Relaxed structures: Pna21 CdP2(100) on Fd-3m Si(110)

3 cells of CdP2(100) on 4 of Si(110), with [010] along [001]; the film is strained by +0.5% and −1.0% in the plane and +0.1% along its normal. The learned potential PET-MAD placed the film on the substrate, for up to three pairs of terminations. DFT then relaxed up to 6 Å on each side of the interface, with the rest of the substrate held and the rest of the film rigid, and the same atoms of each slab alone.

The interface (24 Cd, 8 H, 48 P and 96 Si atoms), relaxed in r2SCAN+rVV10:
176
Lattice="0 5.431 0 -15.3612 0 0 0 0 56" pbc="T T F"
H -15.353 2.223 7.058
H -11.513 2.223 7.058
H -7.673 2.223 7.058
H -3.832 2.223 7.058
H -13.43 4.58 7.058
H -9.589 4.58 7.058
H -5.749 4.58 7.058
H -1.909 4.58 7.058
Si -13.434 0.02 8.274
Si -9.593 0.02 8.274
Si -5.753 0.02 8.274
Si -1.913 0.02 8.274
Si -15.353 1.355 8.275
Si -11.513 1.355 8.275
Si -7.672 1.355 8.275
Si -3.832 1.355 8.275
Si -15.355 2.723 10.174
Si -11.515 2.723 10.174
Si -7.675 2.723 10.174
Si -3.834 2.723 10.174
Si -13.434 4.077 10.173
Si -9.594 4.077 10.173
Si -5.754 4.077 10.173
Si -1.913 4.077 10.173
Si -13.439 0.004 12.088
Si -9.598 0.004 12.088
Si -5.758 0.004 12.088
Si -1.918 0.004 12.088
Si -15.357 1.359 12.086
Si -11.517 1.359 12.086
Si -7.677 1.359 12.086
Si -3.836 1.359 12.086
Si -11.521 2.716 14.001
Si -7.681 2.716 14.001
Si -3.84 2.716 14.001
Si 0 2.716 14.001
Si -13.441 4.073 14.001
Si -9.601 4.073 14.001
Si -5.76 4.073 14.001
Si -1.92 4.073 14.001
Si -13.441 0 15.921
Si -9.601 0 15.921
Si -5.76 0 15.921
Si -1.92 0 15.921
Si -11.521 1.358 15.921
Si -7.681 1.358 15.921
Si -3.84 1.358 15.921
Si 0 1.358 15.921
Si -11.521 2.716 17.841
Si -7.681 2.716 17.841
Si -3.84 2.716 17.841
Si 0 2.716 17.841
Si -13.441 4.073 17.841
Si -9.601 4.073 17.841
Si -5.76 4.073 17.841
Si -1.92 4.073 17.841
Si -13.441 0 19.762
Si -9.601 0 19.762
Si -5.76 0 19.762
Si -1.92 0 19.762
Si -11.521 1.358 19.762
Si -7.681 1.358 19.762
Si -3.84 1.358 19.762
Si 0 1.358 19.762
Si -11.521 2.716 21.682
Si -7.681 2.716 21.682
Si -3.84 2.716 21.682
Si 0 2.716 21.682
Si -13.441 4.073 21.682
Si -9.601 4.073 21.682
Si -5.76 4.073 21.682
Si -1.92 4.073 21.682
Si -13.441 0 23.602
Si -9.601 0 23.602
Si -5.76 0 23.602
Si -1.92 0 23.602
Si -11.521 1.358 23.602
Si -7.681 1.358 23.602
Si -3.84 1.358 23.602
Si 0 1.358 23.602
Si -7.661 2.764 25.454
Si -9.625 4.039 25.451
Si -5.717 4.044 25.491
Si -13.45 4.094 25.534
Si -1.913 4.077 25.547
Si -11.549 2.71 25.557
Si -3.818 2.675 25.564
Si 0 2.688 25.607
Si -9.591 0.06 27.248
Si -7.638 1.292 27.265
Si -5.782 5.351 27.406
Si -13.391 0.009 27.466
Si -3.893 1.309 27.522
Si -11.473 1.402 27.544
Si -1.951 5.394 27.503
Si 0.002 1.328 27.61
Si -7.582 2.77 29.024
Si -9.413 4.19 29.135
Si -4.056 2.785 29.365
Si -2.018 4.041 29.42
Si -13.327 4.102 29.369
Si -15.351 2.836 29.49
Si -11.309 2.864 29.461
Si -5.864 4.242 29.496
Cd -8.139 0.297 30.83
Cd -13.228 0.183 31.329
P -10.22 2.06 31.412
Cd -2.727 5.414 31.381
P -4.476 1.867 31.521
P -14.978 2.021 31.649
P -9.048 3.682 32.44
P -6.428 1.183 32.507
P -3.853 3.53 32.763
P -14.079 3.639 32.791
P -11.529 1.189 32.898
P -1.171 1.189 32.949
P -7.521 2.675 33.692
P -12.518 2.744 34.02
P -2.261 2.706 34.013
Cd -10.684 4.553 34.225
Cd -5.76 4.582 34.173
Cd -0.526 4.517 34.325
Cd -13.344 1.823 36.173
Cd -8.224 1.823 36.173
Cd -3.103 1.823 36.173
P -15.105 5.392 36.511
P -9.985 5.392 36.511
P -4.865 5.392 36.511
P -14.117 3.837 37.634
P -8.997 3.837 37.634
P -3.877 3.837 37.634
P -11.555 0.867 37.763
P -6.435 0.867 37.763
P -1.314 0.867 37.763
P -12.543 4.741 38.885
P -7.422 4.741 38.885
P -2.302 4.741 38.885
Cd -10.779 2.884 39.229
Cd -5.658 2.884 39.229
Cd -0.538 2.884 39.229
Cd -13.343 0.161 41.136
Cd -8.223 0.161 41.136
Cd -3.102 0.161 41.136
P -15.103 2.022 41.477
P -9.983 2.022 41.477
P -4.863 2.022 41.477
P -14.117 3.577 42.6
P -8.996 3.577 42.6
P -3.876 3.577 42.6
P -11.559 1.115 42.727
P -6.439 1.115 42.727
P -1.319 1.115 42.727
P -12.54 2.671 43.851
P -7.419 2.671 43.851
P -2.299 2.671 43.851
Cd -10.78 4.533 44.19
Cd -5.66 4.533 44.19
Cd -0.539 4.533 44.19
Cd -13.343 1.809 46.083
Cd -8.222 1.809 46.083
Cd -3.102 1.809 46.083
P -15.102 5.401 46.419
P -9.982 5.401 46.419
P -4.862 5.401 46.419
P -14.028 3.875 47.518
P -8.908 3.875 47.518
P -3.787 3.875 47.518
P -11.585 0.797 47.694
P -6.465 0.797 47.694
P -1.345 0.797 47.694
Cd -10.983 3.012 48.687
Cd -5.862 3.012 48.687
Cd -0.742 3.012 48.687
P -12.694 4.878 48.983
P -7.573 4.878 48.983
P -2.453 4.878 48.983

The strained slab of Pna21 CdP2(100) alone (24 Cd and 48 P atoms), relaxed in r2SCAN+rVV10:
72
Lattice="0 5.431 0 -15.3612 0 0 0 0 30.72" pbc="T T F"
P -15.197 2.154 6.535
P -10.076 2.154 6.534
P -4.956 2.154 6.534
Cd -13.497 0.285 6.82
Cd -8.377 0.285 6.82
Cd -3.256 0.285 6.82
P -14.09 3.503 7.83
P -8.969 3.503 7.83
P -3.849 3.504 7.829
P -11.414 1.14 7.993
P -6.293 1.14 7.993
P -1.173 1.14 7.993
P -12.495 2.652 9.108
P -7.374 2.652 9.108
P -2.254 2.652 9.108
Cd -10.729 4.5 9.441
Cd -5.608 4.5 9.44
Cd -0.488 4.5 9.441
Cd -13.288 1.793 11.352
Cd -8.168 1.793 11.352
Cd -3.048 1.793 11.352
P -15.05 5.362 11.69
P -9.929 5.362 11.69
P -4.809 5.362 11.69
P -14.062 3.807 12.814
P -8.941 3.807 12.814
P -3.821 3.807 12.814
P -11.499 0.837 12.943
P -6.379 0.837 12.943
P -1.259 0.837 12.943
P -12.487 4.711 14.064
P -7.367 4.711 14.064
P -2.246 4.711 14.064
Cd -10.723 2.854 14.409
Cd -5.603 2.854 14.409
Cd -0.482 2.854 14.409
Cd -13.287 0.131 16.315
Cd -8.167 0.131 16.315
Cd -3.046 0.131 16.315
P -15.048 1.992 16.656
P -9.927 1.992 16.656
P -4.807 1.992 16.656
P -14.061 3.547 17.779
P -8.941 3.547 17.779
P -3.821 3.547 17.779
P -11.504 1.085 17.906
P -6.383 1.085 17.906
P -1.263 1.085 17.906
P -12.484 2.642 19.03
P -7.364 2.642 19.03
P -2.243 2.642 19.03
Cd -10.725 4.504 19.369
Cd -5.604 4.504 19.369
Cd -0.484 4.504 19.369
Cd -13.287 1.779 21.262
Cd -8.167 1.779 21.262
Cd -3.046 1.779 21.262
P -15.047 5.371 21.598
P -9.926 5.371 21.598
P -4.806 5.371 21.598
P -13.972 3.846 22.697
P -8.852 3.846 22.697
P -3.732 3.846 22.697
P -11.53 0.767 22.873
P -6.409 0.767 22.873
P -1.289 0.767 22.873
Cd -10.927 2.982 23.866
Cd -5.807 2.982 23.866
Cd -0.686 2.982 23.866
P -12.638 4.848 24.163
P -7.518 4.848 24.163
P -2.397 4.848 24.163
